Relaxed surfaces of Zr9Pt11 (I4/m)

Miller indices refer to the conventional cell with roughly a = 10.5 Å, c = 6.9 Å. A slab's termination, or an adsorbate's site, needn't be the most stable one. Unless it was free, the lattice is the bulk crystal's, which may come from another functional.

A (321) slab with H added as an adsorbate (HPt33Zr27), relaxed in r2SCAN with the first 34 atoms held:
61
Lattice="8.1254 0 0 0.9862 17.1317 0 0 0 22.5152" pbc="T T F"
Pt 4.249 0.477 6.512
Pt 6.734 10.083 6.491
Zr 8.063 12.379 6.533
Zr 3.992 10.142 6.759
Zr 1.005 4.528 6.85
Pt 2.658 7.753 6.898
Pt 0.882 14.932 6.893
Zr 1.555 0.125 7.121
Pt 6.656 5.548 7.082
Zr 6.081 2.796 7.187
Pt 3.166 2.976 7.302
Zr 8.135 7.903 7.308
Zr 6.166 15.153 7.413
Pt 5.455 12.466 7.453
Zr 4.011 5.531 7.733
Pt 1.445 10.461 7.698
Pt 5.362 7.969 7.834
Zr 2.796 13.228 7.803
Pt 6.795 0.188 7.859
Pt 0.439 2.354 8.115
Pt 1.473 6.126 8.913
Pt 3.774 15.578 8.995
Zr 4.125 0.834 9.059
Zr 6.401 10.287 9.111
Pt 7.905 13.138 9.105
Pt 3.673 11.16 9.434
Pt 4.988 3.48 9.516
Zr 3.041 8.366 9.535
Zr 0.99 15.645 9.505
Zr 6.698 5.968 9.77
Zr 2.229 3.569 10.006
Pt 8.407 8.455 10.024
Zr 5.266 13.422 10.036
Pt 1.596 0.775 10.106
Pt 6.524 15.873 10.217
Zr 7.075 1.853 10.332
Zr 1.091 11.131 10.415
Pt 3.877 5.851 10.5
Pt 2.471 13.493 10.564
Pt 4.901 9.516 11.378
Pt 6.568 11.776 11.715
Pt 3.789 1.682 11.794
Pt 8.085 4.021 11.815
Zr 1.288 6.443 11.762
Zr 3.33 15.812 11.825
Pt 8.855 16.715 12.024
Zr 5.286 4.087 12.225
Pt 2.162 8.998 12.208
Zr 8.179 13.98 12.181
Pt 6.769 6.45 12.428
Zr 7.386 9.199 12.383
Zr 3.724 11.695 12.415
Pt 2.657 4.286 12.632
Zr 4.257 7.374 12.674
Pt 5.346 14.195 12.664
Zr 6.231 16.795 12.74
Zr 1.278 1.83 12.782
Pt 6.644 1.905 13.01
Pt 0.96 11.413 12.991
Pt 2.435 13.848 13.444
H 2.326 14.14 15.004

A (321) slab with CO added as an adsorbate (COPt33Zr27), relaxed in r2SCAN with the first 31 atoms held:
62
Lattice="8.1254 0 0 0.9862 17.1317 0 0 0 22.5152" pbc="T T F"
Pt 2.907 13.481 6.727
Pt 6.68 1.823 6.956
Pt 1.197 11.387 6.988
Zr 6.39 16.615 6.989
Zr 4.004 7.147 7.096
Zr 1.322 1.831 7.264
Pt 2.62 4.304 7.302
Pt 5.486 14.104 7.342
Zr 7.56 9.212 7.478
Pt 6.568 6.48 7.671
Pt 2.141 8.882 7.736
Zr 5.223 3.963 7.77
Zr 8.362 13.885 7.791
Zr 4.013 11.168 7.864
Pt 8.963 16.617 7.921
Pt 3.852 1.392 8.168
Pt 7.992 3.993 8.151
Zr 1.156 6.362 8.239
Zr 3.456 15.797 8.185
Pt 6.717 11.689 8.302
Pt 5.27 8.759 8.913
Pt 3.797 5.809 9.388
Zr 1.145 11.101 9.533
Pt 2.482 13.489 9.47
Zr 6.995 1.648 9.586
Pt 6.477 15.929 9.579
Pt 1.596 0.775 9.909
Zr 2.229 3.569 10.009
Pt 8.407 8.455 9.991
Zr 5.266 13.422 9.98
Zr 6.698 5.968 10.245
Pt 4.998 3.483 10.407
Zr 3.011 8.384 10.505
Zr 0.962 15.559 10.497
Pt 3.704 11.114 10.644
Pt 7.864 13.039 10.811
Zr 4.151 0.807 10.883
Zr 6.443 10.309 10.928
Pt 1.378 6.089 10.977
Pt 3.768 15.559 11.022
Pt 0.425 2.363 11.881
Pt 6.759 0.216 12.083
Pt 5.348 7.913 12.111
Pt 1.239 10.191 12.149
Zr 3.984 5.518 12.237
Zr 2.716 13.108 12.264
Pt 5.493 12.495 12.545
Zr 6.145 15.152 12.598
Pt 3.151 2.984 12.653
Zr 8.078 7.848 12.714
Zr 1.557 0.136 12.832
Zr 6.061 2.82 12.776
Pt 6.598 5.514 13.029
Zr 0.968 4.558 13.121
Pt 2.625 7.676 13.08
Pt 8.931 14.975 13.057
Zr 3.924 10.177 13.319
Pt 4.226 0.492 13.453
Pt 6.632 10.065 13.513
C 2.036 11.505 13.69
Zr 8.116 12.386 13.713
O 1.387 11.484 14.887

A (321) slab with CO added as an adsorbate (COPt33Zr27), relaxed in r2SCAN with the first 34 atoms held:
62
Lattice="8.1254 0 0 0.9862 17.1317 0 0 0 22.5152" pbc="T T F"
Pt 4.249 0.477 6.512
Pt 6.734 10.083 6.491
Zr 8.063 12.379 6.533
Zr 3.992 10.142 6.759
Zr 1.005 4.528 6.85
Pt 2.658 7.753 6.898
Pt 0.882 14.932 6.893
Zr 1.555 0.125 7.121
Pt 6.656 5.548 7.082
Zr 6.081 2.796 7.187
Pt 3.166 2.976 7.302
Zr 8.135 7.903 7.308
Zr 6.166 15.153 7.413
Pt 5.455 12.466 7.453
Zr 4.011 5.531 7.733
Pt 1.445 10.461 7.698
Pt 5.362 7.969 7.834
Zr 2.796 13.228 7.803
Pt 6.795 0.188 7.859
Pt 0.439 2.354 8.115
Pt 1.473 6.126 8.913
Pt 3.774 15.578 8.995
Zr 4.125 0.834 9.059
Zr 6.401 10.287 9.111
Pt 7.905 13.138 9.105
Pt 3.673 11.16 9.434
Pt 4.988 3.48 9.516
Zr 3.041 8.366 9.535
Zr 0.99 15.645 9.505
Zr 6.698 5.968 9.77
Zr 2.229 3.569 10.006
Pt 8.407 8.455 10.024
Zr 5.266 13.422 10.036
Pt 1.596 0.775 10.106
Pt 6.454 15.911 10.333
Zr 7.032 1.786 10.359
Zr 1.094 11.113 10.417
Pt 3.889 5.854 10.509
Pt 2.47 13.489 10.489
Pt 4.884 9.523 11.398
Pt 4.021 1.76 11.674
Pt 8.077 4.032 11.734
Pt 6.613 11.722 11.654
Zr 1.287 6.437 11.772
Zr 3.51 15.947 11.85
Pt 8.852 16.623 12.029
Zr 8.174 13.956 12.127
Zr 5.314 4.088 12.232
Pt 2.14 8.988 12.224
Pt 6.767 6.459 12.449
Zr 7.39 9.181 12.385
Zr 3.708 11.721 12.403
Pt 2.651 4.278 12.611
Pt 5.391 14.102 12.634
Zr 4.254 7.382 12.682
Zr 1.343 1.758 12.789
Pt 6.743 1.875 12.989
Pt 1 11.463 12.997
C 3.216 0.459 13.227
Zr 6.24 16.704 13.23
Pt 2.493 13.907 13.353
O 3.881 0.485 14.414

A (132) slab with S added as an adsorbate (Pt44SZr36), relaxed in r2SCAN with the first 40 atoms held:
81
Lattice="8.1254 0 0 -2.414 19.2533 0 0 0 22.8944" pbc="T T F"
Pt 4.437 8.493 6.323
Pt 1.23 10.767 6.346
Zr 6.836 4.019 6.481
Zr 1.461 1.914 6.628
Zr 6.902 9.636 6.578
Zr 1.495 13.54 6.611
Zr 4.027 5.707 6.664
Pt 4.295 13.88 6.699
Pt 1.099 16.232 6.721
Zr 2.084 18.824 6.734
Pt 6.839 1.184 6.793
Zr -1.607 15.603 6.761
Pt -0.857 18.381 6.84
Pt 4.029 2.977 6.919
Pt -1.022 12.527 6.926
Pt 1.427 4.694 6.972
Pt 6.614 6.732 7.011
Zr 1.778 8.133 7.148
Zr 3.944 11.127 7.109
Pt 4.561 17.604 7.145
Pt 2.901 0.79 8.645
Pt -0.169 3.001 8.64
Zr 3.153 15.721 8.62
Zr 0 0 9.012
Zr 5.428 2.002 8.959
Pt 5.491 4.813 9.012
Pt 2.788 6.296 8.992
Zr 5.084 8.011 9.024
Pt -0.282 8.507 8.988
Pt 2.856 9.627 9.012
Pt 5.993 10.746 9.037
Zr 0.627 11.242 9.001
Pt 2.923 12.957 9.032
Zr 5.707 13.468 8.97
Pt 0.221 14.44 9.012
Zr 0.004 5.786 9.055
Zr 0.283 17.251 9.066
Zr 2.559 3.532 9.405
Pt 5.88 16.252 9.384
Pt 2.81 18.463 9.38
Pt 1.202 1.602 10.893
Pt -0.932 12.439 11.037
Pt 4.079 14.722 11.04
Zr 1.697 8.152 11.128
Zr 4.168 11.582 11.326
Zr 1.559 13.714 11.3
Pt 6.455 0.945 11.422
Pt 4.699 3.139 11.426
Pt 1.46 5.452 11.424
Zr 4.284 5.813 11.395
Pt 6.985 6.918 11.439
Zr -1.193 9.673 11.442
Zr 4.377 17.506 11.413
Zr 3.671 0.384 11.48
Zr 7.493 3.606 11.453
Pt -0.897 17.864 11.451
Pt 1.769 16.582 11.556
Pt 4.419 8.594 11.762
Pt 1.306 10.851 11.808
Zr -1.354 15.154 11.905
Zr 2.391 3.283 12.87
Zr 0.418 0.554 13.234
Pt 5.341 13.267 13.206
Pt 5.927 4.952 13.395
Pt 2.778 6.891 13.449
Pt 0.2 8.703 13.513
Pt 5.544 10.521 13.536
Pt 2.695 12.525 13.533
Pt 2.925 18.424 13.517
Zr 3.478 15.377 13.632
Zr -0.255 12.129 13.674
Pt 0.787 14.673 13.695
Pt 5.695 17.084 13.74
Zr 5.519 2.056 13.814
Zr 0.291 5.942 13.79
Zr 2.822 9.762 13.899
Zr 0.397 17.344 13.856
Zr 5.606 7.685 13.994
Pt 3.055 0.921 14.13
Pt -0.077 3.12 14.118
S 3.62 7.956 15.507

A (132) slab with S added as an adsorbate (Pt44SZr36), relaxed in r2SCAN with the first 40 atoms held:
81
Lattice="8.1254 0 0 -2.414 19.2533 0 0 0 22.8944" pbc="T T F"
Pt 4.437 8.493 6.323
Pt 1.23 10.767 6.346
Zr 6.836 4.019 6.481
Zr 1.461 1.914 6.628
Zr 6.902 9.636 6.578
Zr 1.495 13.54 6.611
Zr 4.027 5.707 6.664
Pt 4.295 13.88 6.699
Pt 1.099 16.232 6.721
Zr 2.084 18.824 6.734
Pt 6.839 1.184 6.793
Zr -1.607 15.603 6.761
Pt -0.857 18.381 6.84
Pt 4.029 2.977 6.919
Pt -1.022 12.527 6.926
Pt 1.427 4.694 6.972
Pt 6.614 6.732 7.011
Zr 1.778 8.133 7.148
Zr 3.944 11.127 7.109
Pt 4.561 17.604 7.145
Pt 2.901 0.79 8.645
Pt -0.169 3.001 8.64
Zr 3.153 15.721 8.62
Zr 0 0 9.012
Zr 5.428 2.002 8.959
Pt 5.491 4.813 9.012
Pt 2.788 6.296 8.992
Zr 5.084 8.011 9.024
Pt -0.282 8.507 8.988
Pt 2.856 9.627 9.012
Pt 5.993 10.746 9.037
Zr 0.627 11.242 9.001
Pt 2.923 12.957 9.032
Zr 5.707 13.468 8.97
Pt 0.221 14.44 9.012
Zr 0.004 5.786 9.055
Zr 0.283 17.251 9.066
Zr 2.559 3.532 9.405
Pt 5.88 16.252 9.384
Pt 2.81 18.463 9.38
Pt 1.221 1.606 10.907
Pt 4.082 14.67 11.011
Zr 1.657 8.154 11.107
Pt -0.936 12.423 11.051
Zr 4.159 11.597 11.294
Zr 1.537 13.712 11.308
Pt 6.458 0.95 11.428
Pt 4.715 3.167 11.38
Zr 7.499 3.597 11.449
Pt 1.461 5.456 11.445
Zr 4.252 5.815 11.4
Zr -1.208 9.682 11.436
Zr 4.4 17.508 11.442
Zr 3.685 0.357 11.52
Pt 6.979 6.936 11.456
Pt 1.823 16.541 11.481
Pt -0.875 17.849 11.495
Pt 4.434 8.62 11.665
Pt 1.309 10.843 11.819
Zr -1.404 15.144 11.963
Zr 2.41 3.232 12.854
Pt 5.34 13.178 13.202
Zr 0.436 0.571 13.29
Pt 5.937 4.962 13.394
Pt 2.838 7.103 13.443
Pt 0.193 8.721 13.54
Pt 2.683 12.533 13.542
Pt 2.909 18.441 13.524
Pt 5.506 10.43 13.594
Zr 3.54 15.334 13.596
Zr -0.272 12.063 13.7
Pt 0.772 14.621 13.693
Zr 5.484 2.112 13.769
Zr 0.308 5.992 13.786
Zr 2.796 9.788 13.819
Pt 5.638 17.015 13.786
Zr 5.559 7.647 13.9
Zr 0.462 17.279 13.876
Pt -0.065 3.165 14.095
Pt 3.116 0.996 14.223
S -1.067 18.592 15.353

A (321) slab with S added as an adsorbate (Pt33SZr27), relaxed in r2SCAN with the first 31 atoms held:
61
Lattice="8.1254 0 0 0.9862 17.1317 0 0 0 22.5152" pbc="T T F"
Pt 2.907 13.481 6.727
Pt 6.68 1.823 6.956
Pt 1.197 11.387 6.988
Zr 6.39 16.615 6.989
Zr 4.004 7.147 7.096
Zr 1.322 1.831 7.264
Pt 2.62 4.304 7.302
Pt 5.486 14.104 7.342
Zr 7.56 9.212 7.478
Pt 6.568 6.48 7.671
Pt 2.141 8.882 7.736
Zr 5.223 3.963 7.77
Zr 8.362 13.885 7.791
Zr 4.013 11.168 7.864
Pt 8.963 16.617 7.921
Pt 3.852 1.392 8.168
Pt 7.992 3.993 8.151
Zr 1.156 6.362 8.239
Zr 3.456 15.797 8.185
Pt 6.717 11.689 8.302
Pt 5.27 8.759 8.913
Pt 3.797 5.809 9.388
Zr 1.145 11.101 9.533
Pt 2.482 13.489 9.47
Zr 6.995 1.648 9.586
Pt 6.477 15.929 9.579
Pt 1.596 0.775 9.909
Zr 2.229 3.569 10.009
Pt 8.407 8.455 9.991
Zr 5.266 13.422 9.98
Zr 6.698 5.968 10.245
Pt 5.008 3.5 10.418
Zr 3.049 8.402 10.489
Zr 0.989 15.586 10.494
Pt 3.646 11.192 10.752
Pt 7.843 13.136 10.768
Zr 4.169 0.825 10.883
Zr 6.375 10.257 10.913
Pt 1.385 6.099 10.978
Pt 3.817 15.58 11.008
Pt 0.417 2.361 11.88
Pt 6.766 0.215 12.1
Pt 1.267 10.123 12.1
Zr 3.961 5.538 12.235
Pt 5.308 7.94 12.214
Zr 2.921 13.346 12.322
Pt 5.593 12.445 12.539
Pt 3.138 2.981 12.642
Zr 6.206 15.117 12.57
Zr 8.043 7.822 12.719
Zr 1.582 0.147 12.833
Zr 6.048 2.81 12.79
Pt 6.575 5.504 13.024
Pt 8.957 14.958 13.03
Zr 0.953 4.561 13.109
Pt 2.603 7.722 13.076
Pt 4.241 0.482 13.442
Zr 3.809 10.294 13.416
Zr 8.328 12.136 13.429
Pt 6.593 10.052 13.533
S 2.451 12.097 14.63

A (321) slab with S added as an adsorbate (Pt33SZr27), relaxed in r2SCAN with the first 31 atoms held:
61
Lattice="8.1254 0 0 0.9862 17.1317 0 0 0 22.5152" pbc="T T F"
Pt 2.907 13.481 6.727
Pt 6.68 1.823 6.956
Pt 1.197 11.387 6.988
Zr 6.39 16.615 6.989
Zr 4.004 7.147 7.096
Zr 1.322 1.831 7.264
Pt 2.62 4.304 7.302
Pt 5.486 14.104 7.342
Zr 7.56 9.212 7.478
Pt 6.568 6.48 7.671
Pt 2.141 8.882 7.736
Zr 5.223 3.963 7.77
Zr 8.362 13.885 7.791
Zr 4.013 11.168 7.864
Pt 8.963 16.617 7.921
Pt 3.852 1.392 8.168
Pt 7.992 3.993 8.151
Zr 1.156 6.362 8.239
Zr 3.456 15.797 8.185
Pt 6.717 11.689 8.302
Pt 5.27 8.759 8.913
Pt 3.797 5.809 9.388
Zr 1.145 11.101 9.533
Pt 2.482 13.489 9.47
Zr 6.995 1.648 9.586
Pt 6.477 15.929 9.579
Pt 1.596 0.775 9.909
Zr 2.229 3.569 10.009
Pt 8.407 8.455 9.991
Zr 5.266 13.422 9.98
Zr 6.698 5.968 10.245
Pt 5.008 3.49 10.407
Zr 3.03 8.397 10.475
Zr 0.951 15.553 10.494
Pt 3.675 11.145 10.699
Pt 7.828 13.001 10.827
Zr 4.149 0.821 10.89
Zr 6.401 10.304 10.881
Pt 1.384 6.089 10.966
Pt 3.77 15.554 11.006
Pt 0.427 2.356 11.882
Pt 6.752 0.207 12.09
Pt 5.369 7.879 12.123
Zr 3.986 5.505 12.238
Pt 1.292 10.238 12.201
Zr 2.782 13.227 12.305
Pt 5.43 12.503 12.558
Zr 6.097 15.189 12.61
Pt 3.152 2.98 12.651
Zr 8.089 7.828 12.706
Zr 1.55 0.115 12.833
Zr 6.07 2.814 12.78
Pt 6.602 5.499 13.044
Zr 0.964 4.561 13.115
Pt 2.631 7.661 13.061
Pt 8.924 14.962 13.058
Zr 3.974 10.111 13.298
Pt 4.204 0.502 13.473
Pt 6.66 10.034 13.486
Zr 7.965 12.386 13.489
S 2.09 11.512 14.281

A (321) slab with S added as an adsorbate (Pt33SZr27), relaxed in r2SCAN with the first 34 atoms held:
61
Lattice="8.1254 0 0 0.9862 17.1317 0 0 0 22.5152" pbc="T T F"
Pt 4.249 0.477 6.512
Pt 6.734 10.083 6.491
Zr 8.063 12.379 6.533
Zr 3.992 10.142 6.759
Zr 1.005 4.528 6.85
Pt 2.658 7.753 6.898
Pt 0.882 14.932 6.893
Zr 1.555 0.125 7.121
Pt 6.656 5.548 7.082
Zr 6.081 2.796 7.187
Pt 3.166 2.976 7.302
Zr 8.135 7.903 7.308
Zr 6.166 15.153 7.413
Pt 5.455 12.466 7.453
Zr 4.011 5.531 7.733
Pt 1.445 10.461 7.698
Pt 5.362 7.969 7.834
Zr 2.796 13.228 7.803
Pt 6.795 0.188 7.859
Pt 0.439 2.354 8.115
Pt 1.473 6.126 8.913
Pt 3.774 15.578 8.995
Zr 4.125 0.834 9.059
Zr 6.401 10.287 9.111
Pt 7.905 13.138 9.105
Pt 3.673 11.16 9.434
Pt 4.988 3.48 9.516
Zr 3.041 8.366 9.535
Zr 0.99 15.645 9.505
Zr 6.698 5.968 9.77
Zr 2.229 3.569 10.006
Pt 8.407 8.455 10.024
Zr 5.266 13.422 10.036
Pt 1.596 0.775 10.106
Pt 6.495 15.884 10.238
Zr 7.068 1.841 10.325
Zr 1.09 11.11 10.414
Pt 3.886 5.86 10.498
Pt 2.466 13.488 10.489
Pt 4.909 9.507 11.386
Pt 3.907 1.806 11.734
Pt 6.627 11.739 11.667
Pt 8.07 4.083 11.77
Zr 1.285 6.463 11.771
Zr 3.348 15.812 11.914
Pt 8.883 16.671 12.013
Zr 5.306 4.136 12.238
Pt 2.156 9.008 12.215
Zr 8.22 13.952 12.163
Pt 6.762 6.501 12.442
Zr 7.407 9.207 12.404
Zr 3.738 11.698 12.378
Pt 2.653 4.334 12.624
Pt 5.397 14.116 12.632
Zr 4.241 7.379 12.695
Zr 1.277 1.838 12.771
Zr 6.309 16.763 12.817
Pt 6.702 1.933 12.97
Pt 1.009 11.453 13.007
Pt 2.519 13.796 13.471
S 3.13 0.437 13.796
